Relaxed structures: Fm-3m Pd(111) on P-3m1 Ta2C(0001)

9 cells of Pd(111) on 7 of Ta2C(0001), with [01-1] along [5-4-10]; the film is strained by −0.7% and −0.7% in the plane and +0.9% along its normal. The learned potential PET-MAD placed the film on the substrate, for up to three pairs of terminations. DFT then relaxed up to 6 Å on each side of the interface, with the rest of the substrate held and the rest of the film rigid, and the same atoms of each slab alone.

The interface (C21Pd54Ta42), relaxed in r2SCAN+rVV10:
117
Lattice="-1.5513 8.0609 0 -6.2052 -5.3739 0 0 0 40.32" pbc="T T F"
Ta -6.204 -1.787 7.203
Ta -3.101 -1.787 7.203
Ta -4.653 0.9 7.203
Ta -1.55 0.9 7.203
Ta -6.204 3.587 7.203
Ta -3.101 3.587 7.203
Ta -1.55 6.274 7.203
C -6.201 -5.37 8.47
C -4.649 -2.683 8.47
C -6.201 0.004 8.47
C -3.098 0.004 8.47
C -4.649 2.691 8.47
C -1.547 2.691 8.47
C -3.098 5.378 8.47
Ta -6.2 -3.579 9.715
Ta -4.649 -0.892 9.715
Ta -1.546 -0.892 9.715
Ta -6.2 1.795 9.715
Ta -3.098 1.795 9.715
Ta -4.649 4.482 9.715
Ta -1.546 4.482 9.715
Ta -6.205 -1.791 12.131
Ta -3.103 -1.791 12.131
Ta -4.654 0.896 12.131
Ta -1.551 0.896 12.131
Ta -6.205 3.583 12.131
Ta -3.103 3.583 12.131
Ta -1.551 6.269 12.131
C -4.654 -2.687 13.383
C -6.205 0 13.383
C -3.103 0 13.383
C 0 0 13.383
C -4.654 2.687 13.383
C -1.551 2.687 13.383
C -3.103 5.374 13.383
Ta -6.205 -3.583 14.635
Ta -4.654 -0.896 14.635
Ta -1.551 -0.896 14.635
Ta -6.205 1.791 14.635
Ta -3.103 1.791 14.635
Ta -4.654 4.478 14.635
Ta -1.551 4.478 14.635
Ta -6.219 -1.799 17.081
Ta -3.119 -1.801 17.077
Ta -4.66 0.884 17.075
Ta -1.559 0.878 17.082
Ta -6.206 3.576 17.085
Ta -3.105 3.565 17.076
Ta -1.547 6.269 17.076
C -4.667 -2.691 18.327
C -6.225 -0.001 18.325
C -3.103 -0.022 18.328
C -0.001 0.002 18.333
C -4.645 2.691 18.325
C -1.554 2.675 18.335
C -3.109 5.368 18.274
Ta -6.207 -3.589 19.572
Ta -4.679 -0.88 19.569
Ta -1.517 -0.936 19.563
Ta -6.171 1.79 19.576
Ta -3.12 1.753 19.574
Ta -4.642 4.511 19.571
Ta -1.592 4.468 19.565
Pd -4.663 0.842 21.73
Pd -3.091 5.341 21.723
Pd -4.064 -1.95 21.797
Pd -6.604 -0.963 21.811
Pd -2.127 0.059 21.817
Pd -7.351 1.739 21.822
Pd -2.521 2.754 21.82
Pd -5.214 3.434 21.808
Pd -6.194 -3.644 22.037
Pd -2.568 -1.53 24.085
Pd -5.129 -0.646 24.115
Pd -3.118 1.183 24.122
Pd -5.708 2.017 24.123
Pd -3.633 3.841 24.089
Pd -1.542 5.599 24.095
Pd -4.627 -3.339 24.174
Pd -0.54 0.234 24.179
Pd -1.032 2.956 24.177
Pd -5.672 -2.12 26.413
Pd -3.601 -0.331 26.395
Pd -6.196 0.553 26.396
Pd -1.548 1.458 26.415
Pd -4.136 2.36 26.397
Pd -6.713 3.244 26.411
Pd -2.066 4.147 26.394
Pd -4.637 5.05 26.389
Pd -2.574 6.822 26.393
Pd -6.2 -3.636 28.659
Pd -4.132 -1.845 28.659
Pd -6.717 -0.949 28.659
Pd -2.063 -0.054 28.659
Pd -4.649 0.842 28.659
Pd -7.234 1.738 28.659
Pd -2.58 2.633 28.659
Pd -5.166 3.529 28.659
Pd -3.097 5.32 28.659
Pd -4.646 -3.338 30.903
Pd -2.578 -1.547 30.903
Pd -5.163 -0.651 30.903
Pd -0.509 0.244 30.903
Pd -3.095 1.14 30.903
Pd -5.68 2.036 30.903
Pd -1.027 2.931 30.903
Pd -3.612 3.827 30.903
Pd -1.544 5.618 30.903
Pd -5.682 -2.141 33.175
Pd -3.613 -0.35 33.175
Pd -6.199 0.546 33.175
Pd -1.545 1.441 33.175
Pd -4.13 2.337 33.175
Pd -6.716 3.233 33.175
Pd -2.062 4.128 33.175
Pd -4.648 5.024 33.175
Pd -2.579 6.815 33.175

The strained slab of Fm-3m Pd(111) alone (Pd54), relaxed in r2SCAN+rVV10:
54
Lattice="-1.5513 8.0609 0 -6.2052 -5.3739 0 0 0 25.6" pbc="T T F"
Pd -6.196 -3.633 7.165
Pd -4.129 -1.839 7.163
Pd -6.715 -0.945 7.164
Pd -2.06 -0.048 7.165
Pd -4.646 0.847 7.162
Pd -7.229 1.743 7.166
Pd -2.577 2.639 7.164
Pd -5.162 3.535 7.163
Pd -3.095 5.326 7.163
Pd -4.649 -3.33 9.436
Pd -2.581 -1.541 9.436
Pd -5.167 -0.643 9.436
Pd -0.512 0.252 9.437
Pd -3.098 1.146 9.437
Pd -5.683 2.043 9.436
Pd -1.029 2.938 9.436
Pd -3.615 3.833 9.437
Pd -1.547 5.625 9.435
Pd -5.682 -2.14 11.678
Pd -3.615 -0.349 11.678
Pd -6.2 0.548 11.677
Pd -1.546 1.444 11.678
Pd -4.131 2.339 11.678
Pd -6.716 3.234 11.678
Pd -2.062 4.131 11.679
Pd -4.648 5.025 11.678
Pd -2.58 6.817 11.677
Pd -6.196 -3.636 13.921
Pd -4.127 -1.844 13.921
Pd -6.713 -0.949 13.921
Pd -2.059 -0.053 13.921
Pd -4.644 0.843 13.921
Pd -7.23 1.738 13.921
Pd -2.576 2.634 13.921
Pd -5.162 3.53 13.921
Pd -3.093 5.321 13.921
Pd -4.642 -3.338 16.165
Pd -2.573 -1.546 16.165
Pd -5.159 -0.651 16.165
Pd -0.505 0.245 16.165
Pd -3.091 1.141 16.165
Pd -5.676 2.036 16.165
Pd -1.022 2.932 16.165
Pd -3.608 3.828 16.165
Pd -1.539 5.619 16.165
Pd -5.677 -2.141 18.438
Pd -3.609 -0.349 18.438
Pd -6.195 0.546 18.438
Pd -1.541 1.442 18.438
Pd -4.126 2.338 18.438
Pd -6.712 3.233 18.438
Pd -2.058 4.129 18.438
Pd -4.643 5.025 18.438
Pd -2.575 6.816 18.438
